Relaxed structures: P-3m1 MgI2(01-11) on P4mm BaTiO3(100)

2 cells of MgI2(01-11) on 4 of BaTiO3(100), with [2-1-10] along [001]; the film is strained by +2.5% and −2.8% in the plane and +0.3% along its normal. The learned potential PET-MAD placed the film on the substrate, for up to three pairs of terminations. DFT then relaxed up to 6 Å on each side of the interface, with the rest of the substrate held and the rest of the film rigid, and the same atoms of each slab alone.

The interface (20 Ba, 24 I, 12 Mg, 60 O and 20 Ti atoms), relaxed in r2SCAN+rVV10:
136
Lattice="0 4.0379 0 -15.9046 0 0 0 0 50.4" pbc="T T F"
O -13.924 1.968 6.521
O -9.947 1.968 6.521
O -5.971 1.968 6.521
O -1.995 1.968 6.521
Ba -15.895 0.02 6.567
Ba -11.919 0.02 6.567
Ba -7.943 0.02 6.567
Ba -3.966 0.02 6.567
O -11.937 1.98 8.432
O -7.961 1.98 8.432
O -3.985 1.98 8.432
O -0.009 1.98 8.432
Ti -13.901 2.074 8.414
Ti -9.925 2.074 8.414
Ti -5.949 2.074 8.414
Ti -1.972 2.074 8.414
O -13.919 3.969 8.424
O -9.942 3.969 8.424
O -5.966 3.969 8.424
O -1.99 3.969 8.424
Ba -15.901 0.014 10.472
Ba -11.925 0.014 10.472
Ba -7.949 0.014 10.472
Ba -3.973 0.014 10.472
O -13.919 1.972 10.461
O -9.943 1.972 10.461
O -5.966 1.972 10.461
O -1.99 1.972 10.461
O -11.928 1.974 12.432
O -7.952 1.974 12.432
O -3.976 1.974 12.432
O 0 1.974 12.432
Ti -13.917 2.087 12.432
Ti -9.94 2.087 12.432
Ti -5.964 2.087 12.432
Ti -1.988 2.087 12.432
O -13.917 3.953 12.432
O -9.94 3.953 12.432
O -5.964 3.953 12.432
O -1.988 3.953 12.432
Ba -11.928 0.013 14.42
Ba -7.952 0.013 14.42
Ba -3.976 0.013 14.42
Ba 0 0.013 14.42
O -13.917 1.974 14.42
O -9.94 1.974 14.42
O -5.964 1.974 14.42
O -1.988 1.974 14.42
O -11.928 1.974 16.408
O -7.952 1.974 16.408
O -3.976 1.974 16.408
O 0 1.974 16.408
Ti -13.917 2.087 16.408
Ti -9.94 2.087 16.408
Ti -5.964 2.087 16.408
Ti -1.988 2.087 16.408
O -13.917 3.953 16.408
O -9.94 3.953 16.408
O -5.964 3.953 16.408
O -1.988 3.953 16.408
Ba -11.928 0.013 18.396
Ba -7.952 0.013 18.396
Ba -3.976 0.013 18.396
Ba 0 0.013 18.396
O -13.917 1.974 18.396
O -9.94 1.974 18.396
O -5.964 1.974 18.396
O -1.988 1.974 18.396
O -15.876 1.97 20.39
O -11.893 1.977 20.373
O -7.923 1.971 20.389
O -3.938 1.972 20.374
Ti -13.976 2.098 20.384
Ti -9.984 2.098 20.379
Ti -6.025 2.094 20.385
Ti -2.031 2.092 20.378
O -13.92 3.95 20.381
O -9.92 3.948 20.384
O -5.967 3.946 20.382
O -1.967 3.942 20.386
Ba -11.951 0.02 22.324
Ba -3.998 0.005 22.324
Ba -7.977 0.027 22.409
Ba -0.022 0.023 22.41
O -13.88 1.978 22.367
O -9.936 1.97 22.375
O -5.927 1.963 22.367
O -1.983 1.951 22.38
O -15.858 2.008 24.267
O -7.911 2.011 24.263
Ti -14.043 2.121 24.347
Ti -6.095 2.105 24.347
Ti -2.019 2.091 24.347
Ti -9.975 2.123 24.351
O -10.113 3.924 24.387
O -5.776 3.926 24.382
O -2.158 3.888 24.384
O -13.73 3.95 24.381
O -11.87 1.905 24.459
O -3.914 1.884 24.467
Mg -11.975 0.109 25.65
Mg -4.022 0.081 25.643
I -1.895 1.641 27.106
I -9.852 1.81 27.1
I -5.837 1.926 27.105
I -13.773 2.017 27.112
I -11.947 0.68 30.324
I -3.978 3.104 30.317
I -7.952 0.792 30.846
Mg -2.108 1.054 30.792
Mg -10.073 2.732 30.799
I -15.895 2.997 30.849
I -2.319 0.88 33.621
I -10.271 2.899 33.621
Mg -8.217 0.892 33.893
Mg -0.265 2.911 33.893
I -14.112 0.905 34.164
I -6.16 2.924 34.164
I -8.559 0.88 36.818
I -0.606 2.899 36.818
Mg -14.457 0.892 37.09
Mg -6.504 2.911 37.09
I -4.447 0.905 37.361
I -12.4 2.924 37.361
I -14.768 0.9 40.025
I -6.816 2.919 40.025
Mg -4.773 0.904 40.284
Mg -12.725 2.923 40.284
I -10.625 0.905 40.407
I -2.673 2.924 40.407
Mg -10.784 0.902 43.235
I -4.986 0.902 43.201
I -12.938 2.921 43.201
Mg -2.831 2.921 43.235
I -1.093 0.902 44.029
I -9.045 2.921 44.029

The strained slab of P-3m1 MgI2(01-11) alone (24 I and 12 Mg atoms), relaxed in r2SCAN+rVV10:
36
Lattice="0 4.0379 0 -15.9046 0 0 0 0 30.24" pbc="T T F"
I -5.669 0.904 6.581
I -13.616 2.923 6.583
Mg -11.878 0.905 7.375
I -1.775 0.9 7.413
I -9.724 2.919 7.412
Mg -3.929 2.924 7.374
I -12.047 0.897 10.204
I -4.101 2.918 10.201
Mg -2.006 0.903 10.324
Mg -9.951 2.92 10.324
I -7.907 0.901 10.593
I -15.866 2.922 10.592
I -2.318 0.892 13.252
I -10.27 2.911 13.252
Mg -8.216 0.904 13.523
Mg -0.264 2.923 13.523
I -14.111 0.917 13.795
I -6.159 2.936 13.795
I -8.558 0.892 16.448
I -0.606 2.911 16.448
Mg -14.456 0.904 16.72
Mg -6.504 2.923 16.72
I -4.447 0.917 16.991
I -12.399 2.936 16.991
I -14.768 0.912 19.656
I -6.815 2.931 19.656
Mg -4.772 0.916 19.914
Mg -12.724 2.935 19.914
I -10.624 0.917 20.037
I -2.672 2.936 20.037
I -4.985 0.914 22.831
I -12.938 2.933 22.831
Mg -10.783 0.914 22.865
Mg -2.831 2.933 22.865
I -1.092 0.914 23.659
I -9.044 2.933 23.659

The interface (20 Ba, 24 I, 12 Mg, 60 O and 20 Ti atoms), relaxed in r2SCAN+rVV10:
136
Lattice="0 4.0379 0 -15.9046 0 0 0 0 51.2" pbc="T T F"
O -15.808 1.929 6.55
O -11.832 1.929 6.55
O -7.856 1.929 6.55
O -3.88 1.929 6.55
O -13.87 3.887 6.572
O -9.893 3.887 6.572
O -5.917 3.887 6.572
O -1.941 3.887 6.572
Ti -13.992 2.096 6.683
Ti -10.016 2.096 6.683
Ti -6.04 2.096 6.683
Ti -2.064 2.096 6.683
Ba -11.947 0.009 8.483
Ba -7.971 0.009 8.483
Ba -3.995 0.009 8.483
Ba -0.019 0.009 8.483
O -13.894 1.966 8.563
O -9.918 1.966 8.563
O -5.942 1.966 8.563
O -1.965 1.966 8.563
O -15.856 1.962 10.55
O -11.88 1.962 10.55
O -7.904 1.962 10.55
O -3.928 1.962 10.55
Ti -13.986 2.101 10.568
Ti -10.009 2.101 10.568
Ti -6.033 2.101 10.568
Ti -2.057 2.101 10.568
O -13.897 3.935 10.553
O -9.921 3.935 10.553
O -5.945 3.935 10.553
O -1.969 3.935 10.553
Ba -11.928 0.013 12.536
Ba -7.952 0.013 12.536
Ba -3.976 0.013 12.536
Ba 0 0.013 12.536
O -13.917 1.974 12.536
O -9.94 1.974 12.536
O -5.964 1.974 12.536
O -1.988 1.974 12.536
O -11.928 1.974 14.524
O -7.952 1.974 14.524
O -3.976 1.974 14.524
O 0 1.974 14.524
Ti -13.917 2.087 14.524
Ti -9.94 2.087 14.524
Ti -5.964 2.087 14.524
Ti -1.988 2.087 14.524
O -13.917 3.953 14.524
O -9.94 3.953 14.524
O -5.964 3.953 14.524
O -1.988 3.953 14.524
Ba -11.928 0.013 16.512
Ba -7.952 0.013 16.512
Ba -3.976 0.013 16.512
Ba 0 0.013 16.512
O -13.917 1.974 16.512
O -9.94 1.974 16.512
O -5.964 1.974 16.512
O -1.988 1.974 16.512
O -11.928 1.974 18.5
O -7.952 1.974 18.5
O -3.976 1.974 18.5
O 0 1.974 18.5
Ti -13.917 2.087 18.5
Ti -9.94 2.087 18.5
Ti -5.964 2.087 18.5
Ti -1.988 2.087 18.5
O -13.917 3.953 18.5
O -9.94 3.953 18.5
O -5.964 3.953 18.5
O -1.988 3.953 18.5
Ba -11.993 0.009 20.486
Ba -7.886 0.01 20.489
Ba -3.967 0.009 20.474
Ba -0.018 0.008 20.469
O -13.882 1.971 20.456
O -9.936 1.986 20.547
O -5.997 1.972 20.459
O -1.99 1.972 20.465
Ti -9.938 2.076 22.398
O -15.898 1.974 22.477
O -3.979 1.975 22.497
Ti -13.97 2.061 22.544
Ti -1.995 2.077 22.545
O -13.925 3.967 22.483
O -5.967 3.965 22.498
O -1.986 3.963 22.519
O -11.858 1.97 22.554
O -8.01 1.966 22.564
Ti -5.941 2.066 22.561
O -9.93 3.957 22.596
Ba -3.989 0.019 24.445
O -13.954 1.97 24.376
O -5.948 1.969 24.388
O -1.963 1.963 24.406
Ba -11.949 4.03 24.408
Ba -15.893 0.016 24.455
Ba -7.951 4.034 24.467
O -9.926 1.988 25.007
Mg -10.056 1.999 26.923
I -4.097 2.033 27.676
I -11.979 4.016 27.799
I -8.022 4.027 27.986
I -0.129 2.028 28.094
Mg -2.244 0.013 28.344
I -10.276 2.014 30.94
I -2.34 0.007 31.094
Mg -8.355 4.034 31.126
Mg -0.215 2.026 31.242
I -14.113 0.008 31.376
I -6.213 2.02 31.385
I -0.575 2.016 34.103
I -8.528 4.035 34.103
Mg -14.426 0.009 34.375
Mg -6.473 2.028 34.375
I -4.417 0.022 34.646
I -12.369 2.041 34.646
I -6.815 2.016 37.3
I -14.768 4.035 37.3
Mg -4.761 0.009 37.572
Mg -12.713 2.028 37.572
I -10.656 0.022 37.843
I -2.704 2.041 37.843
I -5.072 0.018 40.507
I -13.025 2.037 40.507
Mg -10.982 0.021 40.766
Mg -3.029 2.04 40.766
I -0.929 0.022 40.889
I -8.882 2.041 40.889
I -11.195 0.019 43.683
Mg -1.088 0.019 43.717
Mg -9.04 2.038 43.717
I -3.243 2.038 43.683
I -7.301 0.019 44.511
I -15.254 2.038 44.511
